Relaxed structures: Fm-3m Al(100) on C2/m MgMoO4(110)

12 cells of Al(100) on 2 of MgMoO4(110), with [011] along [1-12]; the film is strained by +2.9% and −3.5% in the plane and +0.5% along its normal. The learned potential PET-MAD placed the film on the substrate, for up to three pairs of terminations. DFT then relaxed up to 6 Å on each side of the interface, with the rest of the substrate held and the rest of the film rigid, and the same atoms of each slab alone.

The interface (Al72Mg24Mo24O96), relaxed in r2SCAN+rVV10:
216
Lattice="-5.3281 6.8432 0 -8.4453 -6.8432 0 0 0 44.8" pbc="T T F"
O -9.82 -2.013 6.808
O -2.933 -2.013 6.808
O -8.611 0.81 7.038
O -1.724 0.81 7.038
O -8.146 -4.3 7.063
O -6.587 2.544 7.063
O -5.311 -3.732 7.238
O -7.028 -1.476 7.243
O -3.752 3.111 7.238
O -5.47 5.367 7.243
Mg -10.191 -3.96 7.267
O -11.443 0.213 7.3
O -4.556 0.213 7.3
Mg -8.633 2.883 7.267
Mg -8.127 -6.355 7.435
Mg -6.568 0.488 7.435
Mo -9.841 -0.436 7.588
Mo -2.954 -0.436 7.588
Mo -6.889 -3.164 7.739
Mo -5.33 3.679 7.739
O -10.33 -3.776 9.238
O -8.772 3.067 9.238
O -9.546 -0.686 9.297
O -2.66 -0.686 9.297
O -7.826 -6.191 9.393
O -6.268 0.652 9.393
O -7.094 -3.213 9.473
O -5.536 3.63 9.473
Mo -10.571 -3.848 10.956
Mo -9.012 2.995 10.956
Mo -12.897 0.252 11.064
Mo -6.01 0.252 11.064
Mg -9.308 -0.646 11.332
Mg -2.421 -0.646 11.332
O -11.334 -0.465 11.308
O -4.447 -0.465 11.308
O -5.261 -3.311 11.419
O -7.249 -1.001 11.424
O -8.863 1.319 11.44
O -1.976 1.319 11.44
O -3.703 3.532 11.419
O -5.69 5.842 11.424
Mg -7.243 -3.056 11.505
Mg -5.685 3.787 11.505
O -9.346 -2.737 11.76
O -7.788 4.106 11.76
O -7.553 -5.031 11.962
O -5.995 1.812 11.962
O -9.128 -0.581 13.437
O -2.241 -0.581 13.437
O -7.334 -2.874 13.638
O -5.776 3.969 13.638
Mg -9.437 -2.556 13.893
Mg -7.879 4.287 13.893
Mg -7.366 -4.961 14.045
O -9.428 -4.604 14.002
O -13.152 -0.083 14.036
O -6.265 -0.084 14.036
Mg -5.808 1.882 14.045
O -7.87 2.239 14.002
O -11.429 -2.329 14.099
O -4.542 -2.329 14.099
O -10.666 1.673 14.124
O -3.779 1.673 14.124
Mo -9.094 0.965 14.367
Mo -2.208 0.965 14.367
Mo -6.138 -1.776 14.508
Mo -4.579 5.067 14.508
O -9.474 -2.321 15.894
O -7.916 4.522 15.894
O -8.836 0.556 16.04
O -1.949 0.556 16.04
O -7.118 -4.765 16.061
O -5.559 2.078 16.061
O -6.48 -1.888 16.207
O -4.921 4.955 16.207
Mo -9.816 -2.433 17.593
Mo -8.258 4.41 17.593
Mo -6.86 -5.174 17.734
Mo -5.301 1.669 17.734
O -11.412 -1.88 18.002
O -4.525 -1.88 18.002
O -10.616 0.961 17.977
O -3.729 0.961 17.977
O -8.084 -6.448 18.099
O -9.689 -4.125 18.065
O -6.525 0.395 18.099
Mg -8.588 0.752 18.056
Mg -1.701 0.752 18.056
O -8.13 2.718 18.065
Mg -6.516 -1.653 18.208
Mg -4.958 5.19 18.208
O -8.62 -1.335 18.463
O -1.733 -1.335 18.463
O -6.826 -3.628 18.665
O -5.268 3.215 18.665
O -8.401 0.822 20.14
O -1.514 0.822 20.14
O -6.607 -1.471 20.341
O -5.049 5.372 20.341
Mg -8.706 -1.154 20.627
Mg -1.832 -1.157 20.575
O -7.104 -5.546 20.748
O -8.726 -3.208 20.709
O -3.828 -0.895 20.727
O -7.165 3.632 20.701
Mg -6.659 -3.572 20.761
O -10.694 -0.927 20.843
O -5.581 1.32 20.797
O -3.086 3.058 20.847
Mg -5.104 3.287 20.785
O -9.954 3.063 20.868
Mo -9.951 -4.481 21.067
Mo -8.378 2.357 21.078
Mo -12.297 -0.387 21.233
Mo -5.407 -0.38 21.212
O -1.872 -0.96 22.549
O -9.693 -4.906 22.729
O -8.639 -0.92 22.651
O -8.107 1.925 22.741
O -6.479 -3.39 22.799
O -4.872 3.562 22.843
O -12.611 -0.488 22.937
O -5.667 -0.548 22.923
Mo -8.998 -1.104 24.343
Mo -2.08 -1.107 24.266
Mo -6.173 -3.777 24.466
Mo -4.647 3.115 24.51
Mg -9.451 -4.748 24.718
O -8.836 -2.824 24.707
O -10.614 -0.575 24.709
O -3.682 -0.619 24.749
Mg -7.845 2.149 24.718
O -9.879 2.446 24.709
O -3.046 2.449 24.693
O -7.114 4.028 24.677
O -7.336 -5.084 24.919
Mg -5.643 -0.277 24.911
O -5.775 1.743 24.85
Mg -12.601 -0.285 24.958
O -0.888 0.044 25.001
O -7.838 0.061 25.288
O -6.147 -2.204 25.466
O -4.549 4.601 25.662
Al -7.915 0.079 27.311
Al -6.103 -2.247 27.371
Al -9.672 2.347 27.621
Al -4.516 4.622 27.574
Al -7.184 -4.949 27.914
Al -8.928 -2.633 27.894
Al -3.244 -1.766 27.915
Al -10.729 -0.364 27.884
Al -0.983 0.094 27.907
Al -5.056 0.477 27.925
Al -2.708 2.328 27.89
Al -6.843 2.786 27.924
Al -11.046 -2.471 29.776
Al -12.797 -0.233 29.817
Al -2.951 0.333 29.838
Al -4.726 2.642 29.766
Al -6.466 4.889 29.783
Al -9.241 -4.764 29.86
Al -7.133 -3.057 29.936
Al -5.081 -1.381 29.928
Al -8.904 -0.777 29.929
Al -6.857 0.9 29.92
Al -10.701 1.492 29.985
Al -8.621 3.2 29.979
Al -9.112 -2.779 31.835
Al -3.09 -1.641 31.832
Al -10.877 -0.52 31.845
Al -0.983 0.057 31.791
Al -4.882 0.643 31.827
Al -2.777 2.358 31.788
Al -6.639 2.918 31.829
Al -4.539 4.621 31.764
Al -7.331 -5.074 31.853
Al -5.223 -3.348 31.898
Al -6.992 -1.078 31.885
Al -8.757 1.199 31.894
Al -9.267 -4.781 33.886
Al -7.156 -3.07 33.886
Al -11.043 -2.5 33.886
Al -5.044 -1.359 33.886
Al -8.932 -0.789 33.886
Al -12.819 -0.219 33.886
Al -2.933 0.351 33.886
Al -6.82 0.922 33.886
Al -10.708 1.492 33.886
Al -4.709 2.632 33.886
Al -8.596 3.203 33.886
Al -6.485 4.913 33.886
Al -7.324 -5.067 35.904
Al -5.213 -3.357 35.904
Al -9.1 -2.786 35.904
Al -3.102 -1.646 35.904
Al -6.989 -1.076 35.904
Al -10.876 -0.505 35.904
Al -0.99 0.065 35.904
Al -4.878 0.635 35.904
Al -8.765 1.206 35.904
Al -2.766 2.346 35.904
Al -6.654 2.916 35.904
Al -4.542 4.627 35.904
Al -9.266 -4.784 37.939
Al -7.155 -3.073 37.939
Al -11.043 -2.502 37.939
Al -5.044 -1.362 37.939
Al -8.931 -0.792 37.939
Al -12.819 -0.221 37.939
Al -2.932 0.349 37.939
Al -6.82 0.919 37.939
Al -10.707 1.49 37.939
Al -4.709 2.63 37.939
Al -8.596 3.2 37.939
Al -6.484 4.911 37.939

The strained slab of Fm-3m Al(100) alone (Al72), relaxed in r2SCAN+rVV10:
72
Lattice="-5.3281 6.8432 0 -8.4453 -6.8432 0 0 0 24" pbc="T T F"
Al -7.325 -5.067 6.99
Al -5.214 -3.356 6.99
Al -9.101 -2.786 6.99
Al -3.102 -1.646 6.99
Al -6.99 -1.075 6.99
Al -10.877 -0.505 6.99
Al -0.991 0.065 6.99
Al -4.878 0.635 6.99
Al -8.766 1.206 6.99
Al -2.767 2.346 6.99
Al -6.654 2.917 6.99
Al -4.543 4.627 6.99
Al -9.269 -4.782 8.987
Al -7.157 -3.071 8.987
Al -11.045 -2.501 8.987
Al -5.046 -1.36 8.987
Al -8.933 -0.79 8.987
Al -12.821 -0.22 8.987
Al -2.935 0.35 8.987
Al -6.822 0.921 8.987
Al -10.709 1.491 8.987
Al -4.711 2.631 8.987
Al -8.598 3.202 8.987
Al -6.487 4.912 8.987
Al -7.325 -5.067 10.963
Al -5.214 -3.356 10.963
Al -9.101 -2.786 10.963
Al -3.102 -1.646 10.963
Al -6.99 -1.075 10.963
Al -10.877 -0.505 10.963
Al -0.991 0.065 10.963
Al -4.878 0.635 10.963
Al -8.766 1.206 10.963
Al -2.767 2.346 10.963
Al -6.654 2.917 10.963
Al -4.543 4.627 10.963
Al -9.269 -4.782 13.01
Al -7.157 -3.071 13.01
Al -11.045 -2.501 13.01
Al -5.046 -1.36 13.01
Al -8.933 -0.79 13.01
Al -12.821 -0.22 13.01
Al -2.935 0.351 13.01
Al -6.822 0.921 13.01
Al -10.709 1.491 13.01
Al -4.711 2.632 13.01
Al -8.598 3.202 13.01
Al -6.487 4.913 13.01
Al -7.326 -5.068 15.029
Al -5.215 -3.357 15.029
Al -9.102 -2.787 15.029
Al -3.103 -1.647 15.029
Al -6.991 -1.076 15.029
Al -10.878 -0.506 15.029
Al -0.992 0.064 15.029
Al -4.88 0.634 15.029
Al -8.767 1.205 15.029
Al -2.768 2.345 15.029
Al -6.656 2.916 15.029
Al -4.544 4.626 15.029
Al -9.268 -4.784 17.064
Al -7.157 -3.073 17.064
Al -11.044 -2.503 17.064
Al -5.046 -1.363 17.064
Al -8.933 -0.792 17.064
Al -12.82 -0.222 17.064
Al -2.934 0.348 17.064
Al -6.822 0.918 17.064
Al -10.709 1.489 17.064
Al -4.71 2.629 17.064
Al -8.598 3.2 17.064
Al -6.486 4.91 17.064
